Relaxed structures from a DFT study of these cases:
- an O vacancy with added H near the interface of amorphous SiO2 on amorphous InGaZnO4 (model 2)
- an O vacancy near the interface of amorphous SiO2 on amorphous InGaZnO4 (model 2)

They can include metastable forms and reference structures, such as a clean host or a free molecule. Learned potentials proposed many of the starting structures, and made any amorphous part.

A periodic cell (Ga20HIn20O149Si35Zn20, charge -1), relaxed in r2SCAN:
245
Lattice="11 0 0 0 11 0 0 0 26.7144" pbc="T T T"
O 3.424 9.032 0.026
O 7.083 1.372 0.145
In 0.04 8.934 0.059
Zn 9.075 1.097 0.25
In 8.414 5.83 0.15
O 7.317 3.924 0.471
Zn 10.66 3.549 0.688
O 6.734 6.976 0.766
O 9.811 10.462 0.961
O 6.761 9.552 1.052
Ga 2.564 10.521 1.059
Zn 2.657 7.534 1.213
O 9.731 7.679 1.21
Zn 6.099 0.385 1.494
O 3.974 6.264 1.705
O 1.458 9.141 1.747
O 9.515 2.346 1.79
Zn 2.296 2.539 1.813
O 4.244 10.967 1.785
O 1.611 0.809 2.128
O 0.981 4.059 2.059
O 9.057 5.264 2.114
In 8.537 9.147 2.27
Zn 10.687 6.471 2.393
Zn 10.56 0.692 2.463
In 7.877 3.387 2.583
In 5.723 6.67 2.631
O 3.608 3.349 2.866
O 1.48 6.817 2.899
O 6.543 1.814 3.157
In 2.852 5.237 3.205
O 7.496 7.596 3.482
Ga 4.504 10.201 3.469
O 8.913 10.777 3.512
O 6.718 5.008 3.637
Ga 1.6 8.551 3.627
O 3.494 8.701 3.713
O 6.312 10.147 3.779
In 0.06 3.607 3.889
Ga 8.472 5.915 3.88
Zn 4.783 2.349 3.985
O 0.147 1.603 4.238
Zn 1.887 0.78 4.284
Ga 7.319 0.608 4.444
O 9.088 4.017 4.41
O 4.428 6.233 4.444
O 10.072 6.673 4.414
O 3.825 0.601 4.473
O 0.874 9.976 4.593
Zn 10.052 0.069 5.148
O 1.586 4.622 5.084
Zn 6.863 8.638 5.136
Ga 5.713 5.106 5.343
Ga 3.69 7.686 5.481
O 1.768 7.757 5.541
O 8.596 1.33 5.616
O 4.569 3.578 5.568
O 5.002 8.989 5.976
Ga 2.776 3.574 6.144
In 0.242 6.303 6.139
O 6.636 6.71 6.14
O 8.288 9.556 6.104
O 6.15 0.951 6.2
O 2.349 1.757 6.294
In 9.004 3.222 6.432
O 7.008 4.203 6.442
In 4.267 0.063 6.507
Ga 1.061 9.448 6.458
O 10.96 10.947 6.923
O 3.957 6.65 7.058
O 9.522 5.284 7.154
Zn 7.831 0.365 7.282
Zn 6.113 2.657 7.285
O 2.658 9.864 7.26
Ga 0.874 1.452 7.429
O 10.871 2.991 7.415
Ga 7.704 5.774 7.359
Zn 5.542 7.733 7.512
O 10.851 8.29 7.457
Ga 9.034 8.816 7.582
O 2.819 4.074 7.903
O 8.026 2.235 8.137
O 1.061 6.07 8.219
Ga 2.959 5.906 8.384
O 8.179 7.394 8.392
O 4.401 0.605 8.583
Zn 10.954 4.494 8.652
O 8.367 10.117 8.788
Zn 3.325 2.469 8.888
O 5.399 3.032 9.037
O 1.634 1.414 9.114
O 7.173 5.228 9.115
O 5.397 8.724 9.082
Ga 0.658 7.794 9.243
In 3.51 9.7 9.172
O 2.571 7.731 9.581
Ga 8.587 2.694 9.811
O 4.14 5.716 9.845
Ga 8.705 6.164 9.842
Ga 5.632 4.617 9.953
O 0.524 9.562 10.042
Zn 9.861 10.556 9.984
O 9.931 1.491 10.216
O 9.486 4.372 10.17
O 10.325 7.059 10.271
In 7.05 8.945 10.284
In 5.245 1.292 10.445
Ga 0.668 1.99 10.547
O 3.669 2.618 10.876
O 1.034 3.795 10.896
O 7.35 2.164 11.118
Ga 3.684 7.089 11.13
O 3.509 10.608 11.069
O 7.885 7.12 11.219
O 6.124 10.599 11.37
O 8.773 9.742 11.526
Ga 2.741 3.913 11.678
O 5.861 4.734 11.805
In 1.579 10.124 11.757
Zn 10.578 4.683 11.92
O 5.289 7.835 11.896
O 0.891 1.097 12.134
O 2.948 5.7 12.249
In 9.667 7.946 12.258
O 2.709 8.29 12.312
In 7.734 0.431 12.38
Zn 6.886 3.371 12.681
In 4.446 9.656 12.737
In 6.684 6.414 12.79
O 10.762 6.291 12.901
Zn 1.453 7.056 13.151
O 0.298 9.071 13.347
O 6.244 1.785 13.521
O 2.636 3.426 13.474
O 10.342 3.427 13.647
O 8.057 4.704 13.576
O 2.425 10.54 13.838
In 1.004 2.103 13.917
O 8.165 7.585 13.888
O 8.932 0.702 13.954
In 3.5 5.126 14.241
O 5.532 10.441 14.292
O 5.301 6.267 14.478
Si 1.135 9.876 14.511
Si 9.172 4.069 14.587
Si 5.641 0.966 14.784
O 0.165 0.079 15.066
O 2.176 6.518 15.088
Si 9.531 10.976 15.22
O 4.216 1.605 15.262
Si 8.169 8.113 15.406
O 8.322 3.035 15.523
O 9.008 9.478 15.457
O 9.86 5.021 15.741
O 4.02 8.259 15.721
O 1.68 2.467 15.795
Si 5.31 7.284 15.766
O 1.436 8.94 15.798
O 6.611 8.199 15.879
O 6.613 1.122 16.102
Si 2.502 7.77 16.065
Si 3.218 2.47 16.151
O 3.888 4.058 16.196
Si 7.988 1.844 16.546
O 9.201 0.779 16.59
O 8.833 7.221 16.58
O 5.135 6.279 17.037
Si 9.415 5.811 17.069
Si 4.674 4.797 17.458
O 3.282 2.033 17.712
O 2.469 7.459 17.65
O 5.937 3.928 17.88
O 8.305 5.039 17.966
O 7.941 2.402 18.076
O 10.619 6.135 18.115
O 0.885 0.813 18.381
Si 7.404 3.84 18.551
O 3.693 4.877 18.721
Si 2.122 1.839 18.794
O 10.107 9.734 19.068
Si 2.495 7.92 19.187
O 1.448 3.223 19.286
H 7.698 8.862 19.396
O 2.807 9.495 19.381
Si 10.96 0.064 19.461
Si 10.825 6.516 19.673
O 1.072 7.522 19.834
O 2.92 1.107 20.006
O 3.619 7.13 20.03
Si 9.039 8.903 19.972
O 9.802 1.077 20.05
O 7.343 3.919 20.167
Si 3.818 5.539 20.197
O 9.563 7.405 20.261
O 0.083 5.144 20.508
Si 2.548 10.625 20.519
Si 1.277 4.046 20.675
O 0.917 10.636 20.726
O 5.272 5.376 20.828
O 2.647 4.83 21.055
Si 6.508 4.529 21.425
O 8.807 9.935 21.383
Si 9.218 0.734 21.488
O 0.987 2.93 21.799
O 3.426 10.362 21.818
O 7.674 0.92 21.936
O 5.864 3.322 22.276
O 7.438 5.51 22.282
O 5.965 9.844 22.327
Si 7.451 10.386 22.506
O 10.193 1.185 22.642
Si 4.567 10.532 22.935
Si 0.311 2.284 23.112
O 5.022 1.043 23.262
O 8.262 7.832 23.314
O 9.777 5.822 23.502
Si 5.375 2.592 23.618
Si 8.197 6.196 23.551
O 10.575 3.445 23.909
O 8.138 10.259 23.935
O 1.35 1.499 24.059
O 4.008 3.234 24.228
O 3.977 9.804 24.217
O 1.209 5.517 24.319
Si 10.693 4.952 24.491
Si 8.829 8.845 24.482
O 6.555 2.75 24.721
O 3.28 7.27 24.727
O 10.38 8.953 24.78
O 7.579 5.796 24.949
Si 4.013 8.609 25.321
Si 2.208 6.224 25.395
O 5.601 8.365 25.5
Si 1.222 1.36 25.695
Si 3.594 3.456 25.788
O 8.125 8.459 25.875
O 10.213 4.924 26.047
O 3.065 4.955 26.008
O 10.798 1.904 26.203
O 1.579 10.875 26.184
O 2.395 2.426 26.287
Si 6.488 2.816 26.361
O 1.36 7.032 26.502
O 4.882 3.016 26.679
Si 6.708 8.374 26.657

A periodic cell (Ga20HIn20O149Si35Zn20, charge -1), relaxed in r2SCAN:
245
Lattice="11 0 0 0 11 0 0 0 26.7144" pbc="T T T"
O 4.788 3.065 0.012
In 10.929 8.973 0.02
O 7.011 1.439 0.163
In 8.41 5.847 0.157
O 3.381 9 0.18
Zn 9.021 1.15 0.254
O 7.239 3.97 0.558
Zn 10.661 3.54 0.684
O 6.685 6.964 0.731
O 6.666 9.512 1.006
O 9.711 10.497 0.965
Zn 5.88 0.274 1.108
Ga 2.459 10.503 1.096
O 9.638 7.721 1.211
Zn 2.556 7.516 1.254
O 3.926 6.275 1.731
O 4.157 0.032 1.785
O 9.494 2.382 1.827
Zn 2.285 2.536 1.777
O 1.324 9.16 1.799
O 0.978 4.065 2.058
O 9.054 5.303 2.138
O 1.561 0.828 2.16
In 8.441 9.209 2.244
Zn 10.649 6.557 2.381
Zn 10.515 0.702 2.469
In 7.856 3.43 2.611
In 5.697 6.683 2.601
O 3.526 3.333 2.932
O 1.441 6.828 2.938
In 2.818 5.242 3.214
O 6.547 1.954 3.308
O 7.452 7.638 3.465
Ga 4.506 10.255 3.456
O 8.899 10.794 3.527
Ga 1.57 8.586 3.643
O 6.712 5.065 3.655
O 3.468 8.76 3.712
O 6.306 10.185 3.777
In 0.029 3.61 3.851
Ga 8.454 5.97 3.881
Zn 4.777 2.391 4.015
Zn 1.873 0.818 4.291
O 0.125 1.628 4.271
Ga 7.315 0.658 4.431
O 9.098 4.067 4.435
O 4.411 6.265 4.436
O 10.035 6.744 4.436
O 3.814 0.628 4.485
O 0.861 10.009 4.627
O 1.532 4.641 5.094
Zn 6.852 8.682 5.123
Zn 10.039 0.078 5.163
Ga 5.697 5.145 5.348
Ga 3.679 7.718 5.465
O 1.756 7.779 5.546
O 8.592 1.345 5.635
O 4.538 3.636 5.588
O 4.994 9.011 5.97
In 0.221 6.331 6.136
O 6.636 6.735 6.138
O 8.286 9.567 6.106
O 6.145 0.966 6.227
Ga 2.745 3.609 6.152
O 2.338 1.79 6.298
In 9.006 3.241 6.435
O 7.003 4.226 6.433
In 4.265 0.081 6.508
Ga 1.053 9.477 6.475
O 10.95 10.97 6.949
O 3.953 6.669 7.039
O 9.525 5.307 7.147
Zn 7.829 0.38 7.286
Zn 6.123 2.677 7.278
Ga 7.707 5.792 7.349
O 2.658 9.882 7.265
Ga 0.868 1.476 7.436
O 10.869 3.015 7.426
Zn 5.54 7.751 7.495
O 10.845 8.312 7.457
Ga 9.026 8.832 7.587
O 2.795 4.103 7.914
O 8.033 2.258 8.137
O 1.059 6.094 8.197
Ga 2.962 5.941 8.378
O 8.18 7.404 8.389
O 4.402 0.618 8.583
Zn 10.995 4.503 8.675
O 8.364 10.131 8.789
Zn 3.33 2.495 8.886
O 5.395 3.052 9.02
O 1.649 1.433 9.109
O 7.19 5.229 9.099
O 5.405 8.735 9.064
Ga 0.662 7.81 9.235
In 3.524 9.71 9.17
O 2.576 7.737 9.561
Ga 8.607 2.696 9.809
O 4.163 5.74 9.823
Ga 8.72 6.162 9.832
Ga 5.647 4.63 9.941
O 0.526 9.573 10.037
Zn 9.855 10.564 9.992
O 9.959 1.499 10.2
O 9.504 4.375 10.164
O 10.334 7.064 10.253
In 7.045 8.929 10.293
In 5.262 1.312 10.433
Ga 0.691 2.001 10.55
O 3.688 2.634 10.87
O 1.058 3.816 10.86
O 7.36 2.153 11.093
Ga 3.712 7.091 11.127
O 3.515 10.609 11.057
O 7.902 7.112 11.206
O 6.124 10.608 11.325
O 8.768 9.727 11.512
Ga 2.757 3.928 11.678
In 1.588 10.132 11.748
O 5.895 4.74 11.781
Zn 10.602 4.673 11.929
O 5.324 7.852 11.865
O 0.93 1.112 12.13
O 2.997 5.707 12.25
In 9.689 7.944 12.257
O 2.734 8.289 12.287
In 7.707 0.406 12.393
Zn 6.922 3.374 12.658
In 4.441 9.651 12.738
In 6.716 6.412 12.788
O 10.813 6.299 12.871
Zn 1.491 7.072 13.188
O 0.341 9.069 13.329
O 6.267 1.792 13.482
O 2.635 3.451 13.461
O 8.104 4.695 13.529
O 10.364 3.398 13.597
O 2.469 10.53 13.807
O 8.971 0.643 13.907
In 1.033 2.099 13.935
O 8.213 7.568 13.866
O 5.601 10.446 14.221
In 3.518 5.131 14.262
O 5.335 6.27 14.443
Si 1.179 9.879 14.499
Si 9.198 4.037 14.557
Si 5.671 0.965 14.75
O 0.207 0.092 15.022
O 2.227 6.546 15.11
O 4.237 1.593 15.194
Si 9.57 10.946 15.193
Si 8.239 8.075 15.401
O 9.098 9.43 15.428
O 8.33 2.996 15.456
O 4.081 8.29 15.639
O 9.91 4.961 15.7
Si 5.358 7.298 15.733
O 1.748 2.489 15.784
O 6.675 8.188 15.841
O 1.49 8.955 15.781
O 6.635 1.105 16.061
Si 3.288 2.473 16.133
O 3.98 4.055 16.149
Si 2.578 7.812 16.08
O 9.227 0.762 16.54
Si 8.011 1.823 16.517
O 8.886 7.141 16.538
O 5.143 6.3 16.993
Si 9.518 5.755 17.051
Si 4.736 4.807 17.439
O 3.413 2.054 17.68
O 2.616 7.579 17.665
O 6.035 3.995 17.848
O 7.961 2.379 18.03
O 8.452 4.979 17.997
O 10.794 6.069 17.999
O 1.049 0.816 18.268
Si 7.482 3.817 18.555
O 3.731 4.853 18.679
Si 2.261 1.804 18.773
O 10.435 9.646 18.787
Si 2.624 7.917 19.246
Si 0.056 0.059 19.305
O 1.56 3.161 19.29
Si 10.941 6.448 19.58
O 2.958 9.457 19.576
O 1.213 7.408 19.818
Si 9.32 8.93 19.832
O 9.851 0.999 19.893
O 3.101 1.076 19.956
O 3.751 7.071 20.025
O 9.68 7.34 20.075
O 7.38 3.829 20.167
Si 3.862 5.475 20.18
O 0.133 5.067 20.423
Si 2.588 10.677 20.583
O 0.982 10.756 20.626
Si 1.321 3.984 20.663
O 5.305 5.242 20.804
O 2.684 4.79 21.042
O 9.598 9.801 21.241
Si 9.305 0.43 21.325
Si 6.516 4.392 21.425
H 7.308 8.948 21.384
O 7.693 0.477 21.549
O 1.008 2.907 21.819
O 3.154 10.564 22.06
O 5.833 3.189 22.273
O 7.401 5.345 22.347
Si 7.183 10.087 22.292
O 10.068 1.212 22.511
O 5.615 10.052 22.623
Si 0.233 2.191 23.043
Si 4.279 10.708 23.191
O 8.27 7.665 23.327
O 9.746 5.663 23.489
O 4.665 1.215 23.61
Si 8.181 6.066 23.572
Si 5.266 2.706 23.694
O 8.04 10.116 23.693
O 1.234 1.366 24.032
O 10.609 3.34 23.966
O 3.99 3.557 24.273
O 1.159 5.502 24.364
Si 8.757 8.815 24.368
Si 10.672 4.854 24.499
O 3.694 9.917 24.456
O 6.475 2.866 24.777
O 3.164 7.287 24.833
O 10.295 8.972 24.765
O 7.568 5.709 24.994
Si 3.882 8.635 25.413
Si 2.086 6.236 25.47
O 5.479 8.382 25.491
Si 1.159 1.324 25.662
Si 3.506 3.537 25.82
O 8.042 8.474 25.801
O 10.184 4.878 26.064
O 2.353 2.403 26.228
O 2.893 4.979 26.18
O 1.489 10.849 26.229
O 10.766 1.885 26.251
Si 6.401 2.901 26.403
O 1.222 7.062 26.561
Si 6.645 8.34 26.582

A periodic cell (Ga20HIn20O149Si35Zn20, net moment 1 μB), relaxed in r2SCAN:
245
Lattice="11 0 0 0 11 0 0 0 26.7144" pbc="T T T"
In 8.393 5.825 0.118
In 10.965 9.015 0.083
O 6.972 1.472 0.159
O 3.467 9.009 0.23
Zn 8.992 1.155 0.252
Zn 10.684 3.518 0.621
O 7.204 3.989 0.571
O 6.685 6.943 0.75
O 6.735 9.514 0.945
Zn 5.868 0.226 1.018
O 9.705 10.529 0.995
Ga 2.498 10.507 1.127
Zn 2.601 7.52 1.268
O 9.677 7.778 1.281
Zn 2.313 2.542 1.724
O 3.932 6.22 1.703
O 4.189 0.057 1.8
O 9.507 2.407 1.812
O 1.371 9.171 1.835
O 0.99 4.066 2.012
O 9.062 5.322 2.113
O 1.587 0.845 2.167
In 8.448 9.227 2.268
Zn 10.676 6.562 2.369
Zn 10.531 0.717 2.456
In 7.862 3.442 2.6
In 5.694 6.658 2.593
O 3.498 3.309 2.963
O 1.462 6.825 2.951
In 2.817 5.229 3.204
O 6.57 1.989 3.35
O 7.443 7.64 3.462
Ga 4.534 10.259 3.462
O 8.911 10.811 3.544
O 6.727 5.069 3.651
Ga 1.593 8.586 3.655
O 3.499 8.756 3.708
In 0.026 3.603 3.788
O 6.334 10.189 3.766
Ga 8.466 5.987 3.851
Zn 4.788 2.39 4.018
Zn 1.891 0.834 4.276
O 0.134 1.638 4.261
Ga 7.334 0.668 4.433
O 9.121 4.077 4.416
O 4.415 6.259 4.42
O 10.041 6.75 4.433
O 3.832 0.623 4.493
O 0.887 10.017 4.632
O 1.514 4.636 5.076
Zn 6.86 8.684 5.118
Zn 10.06 0.093 5.158
Ga 5.704 5.144 5.337
Ga 3.694 7.717 5.454
O 1.767 7.777 5.547
O 8.608 1.351 5.644
O 4.537 3.645 5.587
O 5.005 9.013 5.965
Ga 2.739 3.614 6.133
In 0.224 6.332 6.122
O 6.633 6.733 6.128
O 8.288 9.57 6.1
O 6.156 0.965 6.228
O 2.338 1.797 6.284
In 9.019 3.25 6.417
O 7.016 4.225 6.412
In 4.281 0.076 6.507
Ga 1.063 9.485 6.472
O 10.957 10.975 6.946
O 3.96 6.67 7.025
O 9.532 5.313 7.126
Zn 7.844 0.388 7.284
Zn 6.134 2.682 7.264
Ga 7.714 5.793 7.327
O 2.668 9.885 7.261
Ga 0.87 1.485 7.422
O 10.871 3.023 7.424
O 10.848 8.32 7.445
Zn 5.548 7.747 7.487
Ga 9.029 8.836 7.575
O 2.78 4.112 7.894
O 8.032 2.271 8.124
O 1.055 6.101 8.177
Ga 2.957 5.949 8.357
O 8.184 7.403 8.364
O 4.405 0.62 8.576
Zn 0.007 4.504 8.676
O 8.363 10.13 8.78
Zn 3.325 2.507 8.868
O 5.381 3.062 8.994
O 5.406 8.738 9.048
O 1.652 1.438 9.094
O 7.183 5.235 9.074
Ga 0.655 7.818 9.222
In 3.528 9.713 9.163
O 2.567 7.748 9.542
Ga 8.6 2.707 9.796
O 4.15 5.749 9.803
Ga 8.711 6.17 9.812
Ga 5.636 4.641 9.912
O 0.509 9.579 10.027
Zn 9.842 10.576 9.99
O 9.495 4.386 10.144
O 9.952 1.51 10.18
O 10.326 7.068 10.233
In 7.035 8.941 10.284
In 5.258 1.329 10.419
Ga 0.684 2.007 10.526
O 1.048 3.828 10.823
O 3.683 2.644 10.853
O 3.505 10.608 11.045
O 7.343 2.16 11.067
Ga 3.698 7.092 11.116
O 7.887 7.124 11.177
O 6.111 10.621 11.298
O 8.75 9.736 11.501
Ga 2.743 3.931 11.661
O 5.88 4.748 11.746
In 1.577 10.14 11.73
O 5.309 7.863 11.845
Zn 10.592 4.686 11.908
O 0.921 1.122 12.105
O 2.984 5.708 12.232
In 9.673 7.951 12.238
O 2.718 8.289 12.269
In 7.679 0.412 12.385
Zn 6.9 3.384 12.634
In 4.416 9.649 12.734
O 10.801 6.311 12.85
In 6.699 6.416 12.759
Zn 1.474 7.084 13.183
O 0.322 9.078 13.301
O 6.236 1.8 13.446
O 2.591 3.46 13.44
O 8.084 4.72 13.472
O 10.342 3.434 13.574
O 8.994 0.709 13.842
O 8.192 7.581 13.829
O 2.455 10.528 13.779
In 0.985 2.112 13.909
O 5.604 10.454 14.189
In 3.481 5.131 14.252
O 5.314 6.247 14.406
Si 9.159 4.062 14.521
Si 1.158 9.888 14.473
Si 5.644 0.976 14.72
O 0.187 0.101 14.993
O 4.201 1.591 15.141
O 2.206 6.556 15.106
Si 9.545 10.993 15.143
O 8.269 3.011 15.384
Si 8.221 8.104 15.36
O 9.02 9.495 15.352
O 4.081 8.278 15.593
O 9.83 4.979 15.69
Si 5.344 7.265 15.703
O 1.703 2.462 15.758
O 6.661 8.152 15.822
O 1.478 8.967 15.751
O 6.604 1.126 16.033
Si 3.246 2.45 16.095
O 3.917 4.038 16.124
Si 2.575 7.835 16.057
O 9.203 0.808 16.491
Si 7.978 1.86 16.476
O 8.945 7.225 16.491
Si 9.39 5.779 17.024
O 5.125 6.256 16.952
Si 4.649 4.791 17.427
O 3.391 1.999 17.628
O 2.636 7.663 17.647
O 5.877 3.91 17.917
O 8.186 5.078 17.85
O 7.946 2.445 17.978
O 10.595 5.952 18.084
O 1.017 0.8 18.34
Si 7.38 3.848 18.518
O 3.601 4.925 18.625
Si 2.295 1.751 18.773
Si 2.583 7.888 19.243
O 10.639 9.585 19.224
O 1.632 3.117 19.305
Si 0.067 0.134 19.468
Si 10.875 6.291 19.64
O 1.239 7.151 19.719
O 2.723 9.425 19.684
O 3.194 1.004 19.902
O 9.777 0.97 20.005
O 3.759 7.106 20.018
O 7.404 3.888 20.135
Si 3.813 5.499 20.14
O 9.793 7.32 20.313
O 0.086 4.908 20.464
Si 1.357 3.916 20.68
O 5.266 5.195 20.689
Si 10.477 8.788 20.696
Si 2.588 10.713 20.662
O 1.012 0.046 20.821
O 2.662 4.816 21.041
Si 6.499 4.44 21.375
H 7.424 8.868 21.434
Si 9.289 0.492 21.495
O 9.67 9.884 21.622
O 7.68 0.431 21.691
O 1.129 2.807 21.821
O 3.205 10.575 22.108
O 5.877 3.229 22.255
O 7.282 5.492 22.285
Si 7.205 9.983 22.345
O 9.993 1.438 22.608
O 5.62 9.909 22.605
Si 0.361 2.168 23.087
Si 4.362 10.68 23.207
O 9.595 5.185 23.383
O 8.622 7.538 23.357
Si 8.19 5.98 23.536
O 4.837 1.175 23.559
Si 5.311 2.706 23.659
O 7.961 9.963 23.8
O 1.233 1.155 24.023
O 0.171 3.375 24.127
O 3.965 3.478 24.199
O 0.98 5.865 24.297
Si 8.846 8.745 24.417
Si 10.71 4.864 24.476
O 3.77 9.978 24.525
O 6.476 2.921 24.778
O 10.343 9.08 24.839
O 3.168 7.353 24.852
O 7.533 5.708 24.958
Si 2.03 6.338 25.432
Si 3.934 8.665 25.444
O 5.528 8.366 25.48
Si 1.151 1.253 25.652
Si 3.449 3.529 25.733
O 8.117 8.289 25.818
O 10.182 4.885 26.034
O 2.754 4.957 26.002
O 10.755 1.827 26.237
O 2.344 2.359 26.192
O 1.498 10.805 26.281
Si 6.357 2.939 26.399
O 1.243 7.111 26.614
Si 6.693 8.299 26.569
O 4.737 3.138 26.684

A periodic cell (Ga20HIn20O149Si35Zn20, charge -1), relaxed in r2SCAN:
245
Lattice="11 0 0 0 11 0 0 0 26.7144" pbc="T T T"
O 4.8 3.093 0.029
In 8.382 5.888 0.138
O 3.367 9.039 0.146
In 10.979 8.962 0.064
Zn 9.03 1.136 0.225
O 7.026 1.454 0.155
O 7.242 3.994 0.51
Zn 10.622 3.573 0.679
O 6.683 7.034 0.749
O 6.705 9.597 1.042
O 9.748 10.501 0.966
Ga 2.495 10.538 1.106
O 9.661 7.715 1.23
Zn 2.592 7.544 1.256
Zn 6.012 0.415 1.41
O 3.932 6.281 1.738
O 4.188 0.024 1.813
O 9.483 2.377 1.811
Zn 2.262 2.565 1.777
O 1.366 9.178 1.808
O 0.945 4.091 2.061
O 9.03 5.298 2.117
O 1.567 0.844 2.175
In 8.468 9.189 2.249
Zn 10.657 6.509 2.375
Zn 10.516 0.711 2.46
In 7.836 3.418 2.571
In 5.702 6.683 2.609
O 3.515 3.341 2.936
O 1.44 6.832 2.935
O 6.511 1.853 3.183
In 2.813 5.252 3.219
O 7.458 7.617 3.482
Ga 4.48 10.227 3.473
O 8.883 10.786 3.524
O 6.694 5.033 3.64
Ga 1.56 8.578 3.649
O 3.458 8.732 3.733
O 6.284 10.161 3.797
In 0.015 3.608 3.857
Ga 8.449 5.943 3.871
Zn 4.754 2.361 3.998
Zn 1.859 0.812 4.287
O 0.108 1.624 4.272
Ga 7.299 0.631 4.43
O 9.068 4.042 4.417
O 4.405 6.25 4.446
O 10.04 6.698 4.43
O 3.799 0.612 4.497
O 0.846 9.999 4.63
O 1.528 4.631 5.099
Zn 6.841 8.657 5.134
Zn 10.029 0.076 5.156
Ga 5.689 5.123 5.341
Ga 3.667 7.702 5.479
O 8.57 1.34 5.619
O 4.539 3.603 5.582
O 1.743 7.768 5.558
O 4.981 8.995 5.99
Ga 2.742 3.591 6.147
In 0.218 6.312 6.137
O 6.621 6.718 6.14
O 8.268 9.562 6.114
O 6.129 0.96 6.21
O 2.323 1.776 6.302
In 8.992 3.229 6.428
O 6.993 4.211 6.431
In 4.253 0.064 6.512
Ga 1.036 9.465 6.478
O 10.928 10.958 6.948
O 3.94 6.654 7.049
O 9.512 5.291 7.149
Zn 7.816 0.367 7.279
Zn 6.104 2.665 7.271
Ga 7.694 5.778 7.348
O 2.638 9.874 7.273
Ga 0.853 1.461 7.435
O 10.849 2.997 7.429
Zn 5.528 7.73 7.507
O 10.829 8.297 7.462
Ga 9.012 8.82 7.59
O 2.794 4.084 7.91
O 8.018 2.238 8.133
O 1.045 6.074 8.203
Ga 2.947 5.919 8.382
O 8.165 7.391 8.39
O 4.396 0.596 8.585
Zn 10.966 4.49 8.668
O 8.345 10.117 8.794
Zn 3.317 2.473 8.882
O 5.387 3.032 9.02
O 1.634 1.415 9.11
O 7.175 5.215 9.099
O 5.387 8.707 9.082
Ga 0.648 7.792 9.235
In 3.509 9.691 9.171
O 2.561 7.718 9.566
Ga 8.59 2.677 9.806
O 4.151 5.722 9.826
Ga 8.704 6.149 9.832
Ga 5.633 4.611 9.94
O 0.509 9.555 10.038
Zn 9.84 10.548 9.992
O 9.94 1.482 10.206
O 9.484 4.358 10.167
O 10.318 7.048 10.253
In 7.035 8.921 10.294
In 5.252 1.293 10.432
Ga 0.674 1.98 10.55
O 3.676 2.613 10.865
O 1.039 3.793 10.869
O 7.346 2.135 11.097
Ga 3.701 7.074 11.127
O 3.503 10.589 11.062
O 7.887 7.1 11.206
O 6.11 10.592 11.341
O 8.755 9.715 11.518
Ga 2.74 3.901 11.673
In 1.575 10.111 11.745
O 5.882 4.72 11.783
Zn 10.577 4.649 11.929
O 5.307 7.832 11.885
O 0.914 1.091 12.131
O 2.983 5.68 12.245
In 9.676 7.929 12.253
O 2.716 8.267 12.287
In 7.698 0.393 12.4
Zn 6.91 3.356 12.661
In 4.428 9.636 12.746
In 6.705 6.393 12.785
O 10.788 6.276 12.869
Zn 1.48 7.024 13.154
O 0.314 9.06 13.316
O 6.258 1.779 13.502
O 2.632 3.413 13.457
O 8.092 4.676 13.533
O 10.356 3.385 13.615
O 2.451 10.506 13.812
O 8.964 0.647 13.913
In 1.021 2.076 13.936
O 8.2 7.551 13.868
In 3.523 5.087 14.249
O 5.586 10.432 14.238
O 5.332 6.227 14.447
Si 1.156 9.851 14.493
Si 9.187 4.028 14.566
Si 5.662 0.951 14.767
O 0.193 0.063 15.036
O 2.206 6.495 15.063
O 4.227 1.57 15.218
Si 9.553 10.941 15.199
Si 8.215 8.067 15.398
O 9.058 9.432 15.429
O 8.323 2.995 15.48
O 4.057 8.241 15.628
O 9.89 4.969 15.705
Si 5.343 7.261 15.73
O 1.729 2.459 15.791
O 6.648 8.169 15.837
O 1.464 8.905 15.761
Si 2.548 7.753 16.036
O 6.628 1.099 16.081
Si 3.267 2.444 16.151
O 3.957 4.027 16.165
Si 8.004 1.819 16.537
O 8.867 7.151 16.549
O 9.217 0.755 16.55
O 5.148 6.268 16.997
Si 9.487 5.758 17.054
Si 4.725 4.78 17.444
O 2.566 7.462 17.612
O 3.38 2.016 17.698
O 6.013 3.952 17.861
O 8.41 4.984 17.987
O 10.751 6.069 18.02
O 7.966 2.374 18.057
O 1.022 0.784 18.349
Si 7.465 3.814 18.568
O 3.727 4.843 18.689
Si 2.241 1.787 18.809
O 10.346 9.647 18.886
Si 2.593 7.896 19.165
O 1.565 3.162 19.306
Si 0.072 0.007 19.406
H 7.927 8.995 19.424
O 2.939 9.456 19.375
Si 10.923 6.456 19.593
O 1.183 7.442 19.787
Si 9.296 8.909 19.939
O 9.911 0.97 20.037
O 3.079 1.054 19.994
O 3.719 7.093 19.988
O 9.658 7.331 20.115
O 7.374 3.868 20.181
Si 3.865 5.503 20.171
O 0.149 5.085 20.438
Si 2.657 10.583 20.515
Si 1.34 4.002 20.672
O 1.045 10.611 20.678
O 5.319 5.324 20.782
O 2.7 4.813 21.047
O 9.441 9.775 21.329
Si 6.523 4.479 21.429
Si 9.372 0.412 21.473
O 7.81 0.735 21.797
O 1.039 2.927 21.827
O 3.451 10.297 21.865
O 5.812 3.296 22.283
O 7.413 5.463 22.317
O 10.255 1.111 22.622
O 5.904 10.147 22.837
Si 0.302 2.243 23.089
Si 4.381 10.663 23.121
Si 7.176 0.116 23.176
O 8.234 7.824 23.326
O 4.54 1.257 23.385
O 9.736 5.788 23.504
Si 8.167 6.204 23.557
Si 5.213 2.714 23.655
O 10.573 3.413 23.906
O 8.346 10.358 23.988
O 1.35 1.511 24.091
O 3.947 3.532 24.291
O 1.157 5.533 24.372
Si 8.828 8.855 24.439
O 3.717 9.923 24.377
Si 10.65 4.921 24.484
O 6.418 2.841 24.754
O 3.183 7.318 24.823
O 10.376 8.834 24.809
O 7.542 5.812 24.964
Si 3.898 8.675 25.393
Si 2.102 6.268 25.465
O 5.499 8.465 25.512
Si 1.191 1.384 25.707
O 8.062 8.516 25.841
Si 3.516 3.568 25.851
O 10.153 4.91 26.046
O 10.766 1.924 26.231
O 2.925 5.023 26.172
O 1.526 10.905 26.242
O 2.355 2.465 26.32
Si 6.401 2.9 26.387
O 1.253 7.072 26.579
Si 6.654 8.429 26.619
